Relaxed structures from a DFT study of Al at the Σ5 (210)[001] symmetric tilt grain boundary in fcc Ir

They can include metastable forms and reference structures, such as a clean host or a free molecule. Learned potentials proposed many of the starting structures, and made any amorphous part.

A bicrystal and its third vector (AlIr59), relaxed in r2SCAN:
60
Lattice="5.7675 4.2988 -0.0003 -1.9225 4.2988 -0.0036 0.0117 -0.0172 26.5168" pbc="T T T"
Ir 1.938 2.195 0.005
Ir 3.859 6.496 0.011
Ir 0.003 0.547 1.174
Ir 1.927 4.846 1.171
Ir 0.004 3.069 1.846
Ir 3.847 3.07 1.848
Ir 0.002 5.654 2.747
Ir 3.849 5.656 2.746
Ir 1.928 3.921 3.631
Ir 3.843 8.22 3.632
Ir 0.004 2.223 4.459
Ir 1.922 6.516 4.459
Ir 0.001 4.797 5.33
Ir 3.848 4.794 5.324
Ir 1.921 3.079 6.222
Ir 3.85 7.386 6.213
Ir -0.013 1.374 7.021
Ir 1.936 5.681 7.006
Ir 3.839 3.94 7.917
Ir 0.009 3.957 7.905
Ir 1.928 2.236 8.799
Ir 3.838 6.511 8.756
Ir 0.007 0.538 9.59
Ir 1.92 4.822 9.593
Ir 0.001 3.098 10.493
Ir 3.835 3.061 10.538
Ir -0.032 5.667 11.343
Ir 3.88 5.666 11.373
Al 1.923 3.963 12
Ir 3.849 8.22 12.04
Ir 0.011 2.066 13.297
Ir 1.947 6.323 13.252
Ir 1.944 3.716 14.366
Ir 3.869 8.032 14.426
Ir 0.031 5.498 15.041
Ir 3.859 5.497 15.06
Ir 0.027 2.911 15.966
Ir 3.858 2.904 15.957
Ir 0.023 0.349 16.874
Ir 1.944 4.65 16.862
Ir 1.943 2.05 17.67
Ir 3.87 6.349 17.668
Ir 0.021 3.774 18.554
Ir 3.867 3.774 18.55
Ir 1.946 5.486 19.436
Ir 0.022 1.189 19.45
Ir 1.947 2.894 20.221
Ir 3.867 7.194 20.224
Ir 0.024 4.617 21.133
Ir 3.868 4.615 21.135
Ir 0.023 2.037 22.011
Ir 1.946 6.332 22.002
Ir 1.947 3.735 22.809
Ir 3.868 8.035 22.809
Ir 0.024 5.486 23.706
Ir 3.868 5.485 23.708
Ir 0.024 2.911 24.623
Ir 3.869 2.914 24.624
Ir 0.025 0.347 25.29
Ir 1.947 4.65 25.286
